Relaxed structures from a DFT study of interstitial H near the interface of Al2O3 on Si(001)

They can include metastable forms and reference structures, such as a clean host or a free molecule. Learned potentials proposed many of the starting structures, and made any amorphous part.

A periodic cell (Al54H5O93Si104, charge -1), relaxed in r2SCAN:
256
Lattice="10.8885 0 0 0 10.8885 0 0.0498 0.3116 31.9149" pbc="T T T"
O 1.459 4.253 0.01
O 4.044 7.089 0.089
Si 8.375 2.581 0.548
Si 0.246 5.305 0.521
Si 5.115 5.921 0.532
Si 6.013 10.437 0.495
Si 7.743 8.77 0.642
Si 10.701 0.437 0.688
Si 2.564 3.195 0.688
Si 3.056 8.255 0.701
Si 6.883 1.339 1.844
Si 1.388 6.979 1.798
Si 6.811 6.978 1.839
Si 9.572 4.17 1.867
Si 9.498 9.701 1.894
Si 1.435 1.555 1.955
Si 4.107 4.343 1.976
Si 4.317 9.682 1.993
Si 5.525 2.842 3.14
Si 2.841 0.149 3.23
Si 8.216 5.596 3.161
Si 0.05 8.33 3.184
Si 10.89 2.854 3.32
Si 2.711 5.672 3.298
Si 8.224 0.151 3.365
Si 5.549 8.277 3.372
Si 6.861 4.222 4.536
Si 4.164 1.538 4.575
Si 1.384 4.255 4.62
Si 9.567 6.967 4.565
Si 1.404 9.709 4.579
Si 9.601 1.49 4.715
Si 4.11 6.963 4.667
Si 6.891 9.649 4.711
Si 2.804 2.906 5.909
Si 5.506 5.574 5.947
Si 5.485 0.157 5.99
Si 8.191 2.885 5.965
Si 0.019 5.608 5.974
Si 2.741 8.335 5.967
Si 8.273 8.308 6.023
Si 0.181 0.233 6.053
Si 4.141 4.234 7.303
Si 9.522 4.255 7.336
Si 6.862 6.939 7.332
Si 1.395 6.969 7.34
Si 4.119 9.653 7.338
Si 9.652 9.712 7.319
Si 6.853 1.518 7.352
Si 1.607 1.698 7.538
H 2.52 2.647 8.565
Si 8.236 0.133 8.681
Si 5.466 2.873 8.685
Si 10.844 2.892 8.708
Si 2.768 5.58 8.666
Si 8.192 5.596 8.714
Si 0.043 8.325 8.704
Si 5.486 8.292 8.683
Si 2.785 10.956 8.735
Si 4.111 1.498 10.024
Si 1.39 4.217 10.012
Si 6.863 9.662 10.036
Si 9.538 1.503 10.095
Si 6.837 4.215 10.062
Si 4.122 6.929 10.059
Si 9.562 6.978 10.053
Si 1.392 9.645 10.103
Si 5.526 0.18 11.362
Si 2.731 2.836 11.367
Si 0.047 5.614 11.367
Si 5.521 5.597 11.436
Si 2.756 8.276 11.435
Si 8.204 8.315 11.434
Si 0.024 0.136 11.468
Si 8.16 2.851 11.455
Si 4.144 4.16 12.689
Si 9.536 4.291 12.707
Si 4.184 9.683 12.669
Si 1.4 1.516 12.808
Si 1.37 6.925 12.797
Si 6.894 6.956 12.849
Si 6.824 1.472 12.852
Si 9.515 9.676 12.851
Si 2.814 5.507 14.011
Si 10.834 2.935 14.057
Si 5.519 8.412 14.102
Si 2.847 10.981 14.059
Si 5.437 2.853 14.169
Si 8.263 5.563 14.23
Si 10.868 8.273 14.175
Si 8.149 0.139 14.287
Si 4.141 6.963 15.264
Si 1.434 4.184 15.369
Si 1.428 9.669 15.376
Si 9.495 1.652 15.533
Si 6.814 4.188 15.541
Si 4.09 1.463 15.562
Si 9.585 6.935 15.693
Si 6.758 9.669 15.724
Si 0.46 0.604 16.425
Si 2.155 2.28 16.575
Si 2.663 8.129 16.62
Si 5.674 5.895 16.653
Si 0.51 5.799 16.761
Si 7.944 2.724 17.046
Si 7.958 8.087 17.04
Si 5.581 0.42 17.096
O 1.567 7.008 17.185
O 6.836 6.89 17.321
O 6.954 1.376 17.522
H 4.872 5.36 17.771
O 3.587 8.716 17.8
H 0.156 0.324 17.86
O 2.197 2.356 18.244
O 0.423 5.031 18.213
O 8.502 8.742 18.414
O 8.27 3.342 18.483
O 5.184 0.368 18.743
Al 1.071 3.624 19.244
Al 1.607 0.851 19.277
O 1.508 10.024 19.293
Al 7.014 0.886 19.407
Al 3.727 8.273 19.457
O 8.776 0.609 19.609
O 2.514 4.674 19.583
O 5.429 7.624 19.603
O 0.34 2.054 19.685
Al 1.166 6.048 19.74
O 5.441 4.692 19.833
O 7.927 5.618 19.862
Al 8.642 9.637 19.939
Al 6.265 6.165 20.017
O 2.252 7.472 20.014
Al 7.615 3.78 20.144
O 10.694 7.206 20.094
O 6.576 2.289 20.327
O 6.903 10.168 20.336
Al 4.431 0.204 20.423
Al 0.86 8.778 20.36
O 2.886 1.048 20.512
Al 9.827 1.606 20.627
Al 3.915 4.426 20.567
O 0.299 4.677 20.584
Al 9.124 6.636 20.703
O 4.279 9.397 20.716
O 10.172 9.627 20.808
Al 6.021 8.709 20.982
O 8.083 8.109 21.096
O 9.067 3.139 21.163
O 4.135 3.035 21.628
O 6.111 6.621 21.779
O 5.219 0.73 21.936
O 10.612 0.933 22.044
O 3.414 5.495 21.997
Al 2.816 1.903 22.061
Al 5.85 2.498 22.071
O 6.929 4.056 22.06
Al 10.439 4.437 22.143
O 1.381 9.213 22.117
O 9.089 5.694 22.234
O 1.527 3.11 22.38
Al 10.645 10.037 22.518
Al 4.657 6.466 22.747
O 6.217 9.135 22.749
O 7.369 1.667 22.912
Al 8.213 8.444 22.895
Al 6.669 10.929 22.911
Al 8.328 3.118 22.971
Al 2.179 4.642 22.968
O 0.725 5.603 23.061
Al 7.226 5.576 23.098
O 10.002 8.303 23.184
O 2.183 0.89 23.339
O 3.985 7.96 23.267
O 8.356 10.217 23.253
O 10.072 3.171 23.446
Al 2.433 8.771 23.412
Al 0.431 1.811 23.511
O 5.297 2.729 23.972
O 5.491 5.57 23.984
Al 10.91 6.99 23.951
O 7.658 7.148 23.962
O 10.753 10.823 24.246
O 7.955 4.348 24.31
Al 4.987 9.177 24.282
O 3 4.121 24.417
O 5.741 10.828 24.509
O 1.47 7.842 24.577
Al 4.756 4.205 24.708
O 3.21 9.759 24.728
Al 9.137 10.49 24.84
Al 2.154 0.45 25.095
Al 5.082 1.424 25.098
O 1.047 2.063 25.296
O 10.251 6.161 25.359
Al 8.874 5.06 25.596
O 5.714 8.286 25.65
O 3.453 1.579 25.713
Al 7.404 7.678 25.652
O 8.552 9.053 25.7
Al 2.316 3.174 25.857
O 8.563 0.62 26.183
Al 2.007 8.442 26.2
O 7.72 6.093 26.446
O 1.439 10.224 26.436
O 4.489 4.345 26.485
O 1.852 4.93 26.517
O 5.883 2.025 26.567
O 9.878 4.221 26.811
O 3.474 7.439 26.764
Al 0.288 5.745 26.913
Al 3.384 5.703 27.066
Al 7.364 1.379 27.18
O 0.806 7.523 27.179
Al 5.188 8.11 27.421
Al 8.23 9.754 27.366
O 2.726 2.908 27.745
Al 4.725 2.868 27.68
O 7.258 8.286 27.68
Al 0.413 10.86 27.75
Al 9.683 2.979 28
O 9.939 9.721 27.955
O 7.969 2.655 28.179
Al 7.62 6.586 28.173
O 7.056 10.891 28.211
O 10.616 1.515 28.34
O 5.659 6.544 28.265
O 4.69 9.433 28.372
O 9.447 6.88 28.518
Al 10.648 8.131 28.48
O 0.53 5.225 28.676
O 4.429 1.357 28.769
Al 1.911 4.194 28.924
O 3.318 5.283 28.851
O 1.805 10.939 28.929
Al 2.7 1.543 28.952
O 5.603 3.781 28.952
Al 5.457 10.758 29.124
O 7.968 5.225 29.294
Al 5.006 5.404 29.423
Al 7.284 3.64 29.535
Al 9.822 5.409 29.62
O 9.92 3.519 29.683
O 1.645 2.681 29.907
O 0.576 8.584 29.876
Al 10.845 2.069 30.199
Al 1.412 9.941 30.379
O 5.718 10.928 30.835
O 0.399 0.419 31.032
O 5.544 5.553 31.033
O 7.546 3.154 31.147
O 10.307 6.027 31.157
H 8.21 8.708 31.168
H 3.433 2.888 31.52
O 2.657 9.614 31.472
O 9.795 1.985 31.872

A periodic cell (Al54H5O93Si104, net moment 1 μB), relaxed in r2SCAN:
256
Lattice="10.8885 0 0 0 10.8885 0 0.0498 0.3116 31.9149" pbc="T T T"
O 1.446 4.242 0.026
O 4.036 7.097 0.1
Si 8.371 2.584 0.546
Si 0.236 5.296 0.519
Si 5.107 5.925 0.527
Si 6.007 10.434 0.489
Si 7.738 8.769 0.635
Si 10.697 0.443 0.678
Si 2.56 3.191 0.686
Si 3.044 8.258 0.709
Si 6.871 1.341 1.839
Si 1.383 6.962 1.797
Si 6.805 6.98 1.834
Si 9.565 4.171 1.872
Si 9.493 9.704 1.881
Si 1.433 1.553 1.954
Si 4.101 4.345 1.972
Si 4.314 9.683 1.994
Si 5.513 2.844 3.136
Si 2.844 0.157 3.228
Si 8.203 5.596 3.157
Si 0.035 8.316 3.159
Si 0.008 2.86 3.318
Si 2.708 5.664 3.305
Si 8.213 0.147 3.353
Si 5.546 8.276 3.37
Si 6.846 4.222 4.53
Si 1.419 9.668 4.537
Si 4.164 1.54 4.589
Si 1.383 4.252 4.639
Si 9.555 6.969 4.553
Si 9.574 1.513 4.694
Si 4.107 6.964 4.668
Si 6.885 9.65 4.706
Si 5.493 5.567 5.942
Si 0.092 0.124 5.959
Si 5.497 0.167 5.991
Si 2.788 2.885 5.954
Si 8.187 2.915 5.974
Si 0.028 5.635 5.96
Si 2.751 8.343 5.974
Si 8.251 8.294 6.016
Si 1.473 1.472 7.313
Si 4.139 4.232 7.322
Si 9.53 4.309 7.321
Si 6.843 6.931 7.331
Si 1.401 6.976 7.337
Si 4.121 9.682 7.339
Si 9.616 9.68 7.346
Si 6.86 1.531 7.358
H 9.936 1.905 7.551
Si 10.827 2.765 8.603
Si 2.778 0.127 8.719
Si 8.23 0.142 8.705
Si 5.477 2.884 8.698
Si 2.764 5.58 8.671
Si 8.193 5.613 8.725
Si 0.055 8.326 8.713
Si 5.472 8.295 8.682
Si 4.127 1.508 10.042
Si 1.38 4.211 10.006
Si 6.854 9.655 10.037
Si 9.547 1.479 10.142
Si 6.846 4.225 10.072
Si 4.122 6.927 10.065
Si 9.563 6.989 10.058
Si 1.394 9.673 10.097
Si 5.517 0.167 11.371
Si 2.724 2.834 11.373
Si 0.03 5.596 11.36
Si 5.525 5.601 11.442
Si 2.754 8.282 11.423
Si 8.199 8.316 11.445
Si 0.026 0.121 11.499
Si 8.161 2.853 11.463
Si 4.142 4.166 12.686
Si 9.532 4.285 12.719
Si 4.174 9.677 12.677
Si 1.398 1.511 12.818
Si 1.37 6.916 12.779
Si 6.817 1.471 12.852
Si 6.892 6.955 12.858
Si 9.509 9.667 12.868
Si 2.811 5.507 14.01
Si 10.834 2.933 14.066
Si 5.518 8.412 14.108
Si 2.846 10.979 14.068
Si 5.427 2.849 14.17
Si 8.26 5.562 14.237
Si 10.865 8.255 14.175
Si 8.141 11.026 14.291
Si 4.136 6.962 15.263
Si 1.434 4.181 15.373
Si 1.422 9.663 15.373
Si 9.488 1.651 15.533
Si 6.808 4.183 15.538
Si 4.088 1.459 15.569
Si 9.584 6.928 15.699
Si 6.754 9.669 15.729
Si 0.447 0.594 16.425
Si 2.149 2.272 16.58
Si 2.66 8.129 16.622
Si 5.67 5.891 16.651
Si 0.509 5.794 16.767
Si 7.938 2.721 17.049
Si 7.957 8.085 17.041
Si 5.579 0.419 17.105
O 1.562 7.008 17.174
O 6.835 6.887 17.302
O 6.953 1.373 17.519
H 4.87 5.347 17.766
O 3.591 8.713 17.795
H 0.134 0.303 17.853
O 2.196 2.347 18.243
O 0.423 5.026 18.212
O 8.504 8.74 18.408
O 8.271 3.348 18.477
O 5.179 0.366 18.743
Al 1.61 0.846 19.291
Al 1.065 3.621 19.253
O 1.506 10.021 19.279
Al 7.015 0.881 19.417
Al 3.736 8.265 19.455
O 8.777 0.607 19.605
O 2.509 4.667 19.586
O 5.439 7.621 19.591
O 0.339 2.048 19.682
O 5.432 4.695 19.826
Al 1.168 6.045 19.751
O 7.927 5.617 19.861
Al 8.644 9.633 19.939
Al 6.264 6.161 20.023
O 2.255 7.469 20.004
Al 7.621 3.779 20.149
O 10.697 7.203 20.093
O 6.577 2.291 20.322
O 6.904 10.161 20.326
Al 0.863 8.777 20.356
Al 4.431 11.086 20.43
O 2.887 1.043 20.518
Al 9.827 1.601 20.63
Al 3.913 4.424 20.57
O 0.291 4.675 20.582
Al 9.127 6.632 20.705
O 4.282 9.389 20.714
O 10.176 9.627 20.803
Al 6.027 8.701 20.982
O 8.086 8.108 21.093
O 9.068 3.134 21.162
O 4.137 3.033 21.627
O 6.108 6.628 21.777
O 5.226 0.727 21.934
O 10.616 0.93 22.043
O 3.414 5.495 21.997
Al 2.816 1.906 22.065
Al 5.851 2.497 22.07
O 6.93 4.058 22.055
Al 10.443 4.435 22.148
O 1.385 9.211 22.112
O 9.09 5.69 22.234
O 1.528 3.114 22.379
Al 10.648 10.034 22.517
Al 4.657 6.466 22.748
O 6.224 9.135 22.748
O 7.371 1.668 22.909
Al 8.214 8.445 22.895
Al 6.674 10.929 22.915
Al 8.329 3.118 22.972
Al 2.181 4.644 22.973
O 0.727 5.605 23.059
Al 7.228 5.575 23.099
O 10.004 8.303 23.18
O 2.181 0.891 23.338
O 3.988 7.962 23.266
O 8.361 10.218 23.253
O 10.074 3.168 23.447
Al 2.435 8.77 23.41
Al 0.431 1.806 23.513
Al 10.912 6.991 23.95
O 5.297 2.729 23.968
O 5.493 5.569 23.981
O 7.661 7.147 23.96
O 10.758 10.82 24.245
O 7.956 4.347 24.31
Al 4.989 9.176 24.281
O 3.001 4.128 24.424
O 5.744 10.826 24.509
O 1.472 7.842 24.576
Al 4.76 4.205 24.708
O 3.212 9.759 24.725
Al 9.143 10.487 24.84
Al 2.156 0.446 25.092
Al 5.084 1.422 25.094
O 1.046 2.059 25.298
O 10.256 6.16 25.358
Al 8.876 5.062 25.593
Al 7.406 7.678 25.649
O 5.717 8.286 25.649
O 3.455 1.577 25.705
O 8.559 9.049 25.702
Al 2.32 3.165 25.853
O 8.569 0.615 26.186
Al 2.009 8.442 26.198
O 7.724 6.095 26.446
O 1.443 10.223 26.436
O 4.499 4.346 26.485
O 1.854 4.918 26.542
O 5.885 2.021 26.565
O 9.878 4.224 26.811
O 3.477 7.439 26.759
Al 0.288 5.747 26.913
Al 3.395 5.705 27.062
Al 7.364 1.374 27.177
O 0.808 7.523 27.182
Al 5.191 8.111 27.419
Al 8.234 9.753 27.366
O 2.736 2.898 27.735
Al 4.732 2.866 27.677
O 7.257 8.289 27.682
Al 0.414 10.863 27.741
Al 9.68 2.98 27.994
O 9.944 9.724 27.96
O 7.969 2.651 28.178
Al 7.62 6.589 28.172
O 7.058 10.89 28.214
O 10.622 1.521 28.334
O 5.661 6.543 28.264
O 4.687 9.428 28.379
O 9.444 6.886 28.526
Al 10.65 8.132 28.484
O 0.524 5.228 28.68
O 4.434 1.355 28.771
O 3.322 5.281 28.845
Al 2.705 1.542 28.946
Al 1.912 4.195 28.88
O 1.803 10.94 28.93
O 5.606 3.777 28.956
Al 5.459 10.756 29.117
O 7.965 5.226 29.295
Al 5.007 5.401 29.416
Al 7.288 3.639 29.53
Al 9.819 5.41 29.615
O 9.912 3.516 29.682
O 1.65 2.691 29.896
O 0.572 8.579 29.889
Al 10.854 2.076 30.18
Al 1.407 9.943 30.374
O 5.711 10.924 30.836
O 0.396 0.429 31.029
O 5.532 5.557 31.033
O 7.539 3.161 31.153
O 10.292 6.019 31.164
H 8.211 8.706 31.166
H 3.43 2.878 31.526
O 2.631 9.624 31.497
O 9.791 1.991 31.881

A periodic cell (Al54H5O93Si104, charge +1), relaxed in HSE06:
256
Lattice="10.8885 0 0 0 10.8885 0 0.0498 0.3116 31.9149" pbc="T T T"
O 1.415 4.246 0.084
O 3.993 7.101 0.126
Si 8.355 2.588 0.544
Si 0.205 5.299 0.533
Si 5.074 5.936 0.522
Si 5.988 10.432 0.498
Si 10.677 0.468 0.666
Si 2.533 3.196 0.706
Si 3.006 8.263 0.724
Si 7.717 8.773 0.656
Si 6.848 1.347 1.837
Si 1.353 6.966 1.81
Si 6.766 6.987 1.837
Si 9.535 4.174 1.882
Si 9.476 9.72 1.878
Si 1.403 1.568 1.965
Si 4.09 4.348 1.977
Si 4.289 9.685 1.999
Si 5.498 2.848 3.148
Si 8.16 5.597 3.147
Si 2.829 0.183 3.216
Si 0.009 8.33 3.161
Si 8.189 0.15 3.344
Si 10.871 2.869 3.327
Si 2.689 5.668 3.3
Si 5.52 8.28 3.375
Si 6.833 4.225 4.546
Si 9.504 6.98 4.527
Si 1.389 9.717 4.514
Si 4.14 1.551 4.597
Si 1.376 4.256 4.635
Si 9.543 1.515 4.684
Si 4.084 6.957 4.666
Si 6.861 9.656 4.702
Si 10.83 5.594 5.911
Si 2.759 8.412 5.919
Si 0.054 0.142 5.958
Si 5.477 0.17 5.987
Si 2.748 2.877 5.97
Si 8.173 2.9 5.981
Si 5.482 5.578 5.953
Si 8.223 8.296 6.009
Si 1.159 7.198 7.111
Si 1.404 1.496 7.333
Si 4.186 4.167 7.31
Si 6.843 6.926 7.338
Si 9.579 9.693 7.331
Si 6.853 1.51 7.355
Si 9.538 4.247 7.35
Si 4.107 9.699 7.353
H 2.172 6.293 7.933
Si 2.751 0.15 8.714
Si 8.228 0.151 8.698
Si 0.024 2.852 8.678
Si 5.506 2.852 8.721
Si 8.196 5.591 8.719
Si 5.489 8.311 8.68
Si 10.89 8.378 8.749
Si 3.002 5.364 8.921
Si 6.87 9.664 10.045
Si 4.124 1.5 10.051
Si 9.574 1.501 10.096
Si 1.368 4.173 10.09
Si 6.859 4.222 10.082
Si 4.201 6.968 10.136
Si 9.557 6.968 10.062
Si 1.411 9.682 10.104
Si 5.528 0.169 11.374
Si 2.757 2.818 11.424
Si 0.046 5.62 11.389
Si 2.759 8.291 11.443
Si 8.215 8.317 11.448
Si 0.036 0.136 11.485
Si 8.186 2.85 11.451
Si 5.574 5.598 11.486
Si 4.168 4.171 12.712
Si 9.547 4.284 12.718
Si 4.194 9.681 12.686
Si 1.406 1.499 12.839
Si 6.835 1.478 12.844
Si 1.388 6.927 12.802
Si 6.929 6.964 12.884
Si 9.526 9.678 12.858
Si 2.828 5.512 14.023
Si 10.848 2.935 14.068
Si 5.538 8.416 14.115
Si 2.868 10.98 14.078
Si 5.457 2.855 14.178
Si 8.293 5.563 14.245
Si 10.881 8.272 14.174
Si 8.155 0.143 14.278
Si 4.161 6.963 15.269
Si 1.444 4.183 15.371
Si 1.445 9.664 15.372
Si 9.5 1.652 15.523
Si 6.84 4.189 15.54
Si 4.107 1.469 15.568
Si 9.61 6.938 15.695
Si 6.775 9.684 15.721
Si 0.466 0.598 16.406
Si 2.159 2.275 16.573
Si 2.68 8.129 16.622
Si 5.705 5.899 16.65
Si 0.526 5.798 16.768
Si 7.96 2.721 17.049
Si 7.984 8.103 17.028
Si 5.606 0.433 17.1
O 1.579 7.01 17.141
O 6.864 6.91 17.267
O 6.977 1.378 17.504
H 0.146 0.302 17.829
H 4.927 5.352 17.776
O 3.601 8.705 17.797
O 2.187 2.347 18.228
O 0.443 5.035 18.209
O 8.53 8.759 18.386
O 8.293 3.348 18.469
O 5.203 0.375 18.725
Al 1.618 0.848 19.299
Al 1.066 3.623 19.261
O 1.493 10.029 19.277
Al 7.034 0.883 19.418
Al 3.742 8.257 19.458
O 8.79 0.604 19.604
O 2.503 4.662 19.608
O 5.441 7.604 19.609
O 0.349 2.045 19.682
O 5.41 4.701 19.826
Al 1.169 6.041 19.768
O 7.924 5.608 19.863
Al 8.654 9.629 19.934
O 2.252 7.471 19.994
Al 6.263 6.146 20.057
O 10.698 7.198 20.097
Al 7.646 3.772 20.151
O 6.588 2.297 20.309
O 6.915 10.157 20.304
Al 4.451 0.205 20.415
Al 0.862 8.777 20.355
O 2.908 1.049 20.505
Al 9.838 1.594 20.632
Al 3.908 4.421 20.588
O 0.28 4.67 20.578
Al 9.128 6.625 20.707
O 4.296 9.399 20.688
O 10.176 9.62 20.806
Al 6.035 8.711 20.969
O 8.086 8.103 21.081
O 9.076 3.123 21.158
O 4.145 3.026 21.633
O 6.121 6.61 21.796
O 5.245 0.727 21.915
O 10.624 0.92 22.04
O 3.419 5.49 22.016
Al 2.824 1.9 22.06
Al 5.863 2.495 22.064
O 6.941 4.052 22.051
O 1.384 9.197 22.11
Al 10.448 4.434 22.151
O 9.095 5.685 22.232
O 1.544 3.111 22.385
Al 10.651 10.026 22.518
O 6.229 9.135 22.732
Al 4.667 6.462 22.76
O 7.374 1.667 22.906
Al 8.214 8.44 22.886
Al 6.678 10.927 22.909
Al 8.336 3.116 22.966
Al 2.184 4.639 22.985
O 0.731 5.6 23.054
Al 7.234 5.57 23.1
O 10.003 8.299 23.179
O 8.359 10.212 23.25
O 2.179 0.877 23.321
O 3.994 7.962 23.256
O 10.082 3.16 23.434
Al 2.436 8.759 23.406
Al 0.439 1.796 23.505
Al 10.915 6.988 23.944
O 5.301 2.729 23.966
O 5.5 5.563 23.99
O 7.666 7.145 23.956
O 10.756 10.815 24.242
O 7.972 4.347 24.303
Al 4.989 9.174 24.272
O 2.996 4.148 24.451
O 5.739 10.822 24.491
O 1.477 7.832 24.572
Al 4.765 4.2 24.708
O 3.208 9.746 24.718
Al 9.143 10.472 24.834
Al 2.156 0.432 25.074
Al 5.091 1.418 25.083
O 1.057 2.046 25.287
O 10.278 6.149 25.356
Al 8.886 5.068 25.585
Al 7.408 7.68 25.642
O 5.72 8.291 25.642
O 3.459 1.561 25.67
O 8.568 9.037 25.696
Al 2.345 3.129 25.843
O 8.553 0.585 26.19
Al 2.016 8.438 26.191
O 7.74 6.103 26.438
O 1.455 10.22 26.435
O 4.522 4.342 26.484
O 5.882 2.002 26.565
O 1.863 4.874 26.628
O 3.483 7.433 26.749
O 9.878 4.229 26.809
Al 0.285 5.752 26.921
Al 3.429 5.703 27.057
Al 7.361 1.36 27.183
O 0.814 7.522 27.182
Al 5.205 8.114 27.414
Al 8.24 9.756 27.351
O 2.783 2.865 27.705
Al 4.751 2.864 27.682
O 7.258 8.291 27.668
Al 0.422 10.867 27.731
O 9.951 9.731 27.945
Al 9.675 2.985 27.985
O 7.969 2.645 28.17
Al 7.628 6.594 28.16
O 7.066 10.883 28.228
O 10.63 1.532 28.316
O 5.67 6.543 28.255
O 4.7 9.419 28.388
O 9.443 6.901 28.535
Al 10.652 8.142 28.475
O 0.509 5.24 28.687
O 4.452 1.353 28.791
Al 1.916 4.208 28.753
O 3.34 5.274 28.828
Al 2.724 1.55 28.941
O 1.802 10.959 28.936
O 5.622 3.778 28.96
Al 5.467 10.748 29.123
O 7.971 5.23 29.285
Al 5.016 5.4 29.405
Al 7.307 3.64 29.524
Al 9.818 5.419 29.612
O 9.899 3.513 29.677
O 1.661 2.729 29.842
O 0.557 8.608 29.882
Al 10.882 2.095 30.139
Al 1.394 9.964 30.371
O 5.703 10.905 30.849
O 0.396 0.469 31.028
O 5.504 5.581 31.032
O 7.527 3.183 31.159
O 10.27 6.012 31.177
H 8.191 8.699 31.194
H 3.379 2.869 31.542
O 2.578 9.636 31.534
O 9.77 2.006 31.897
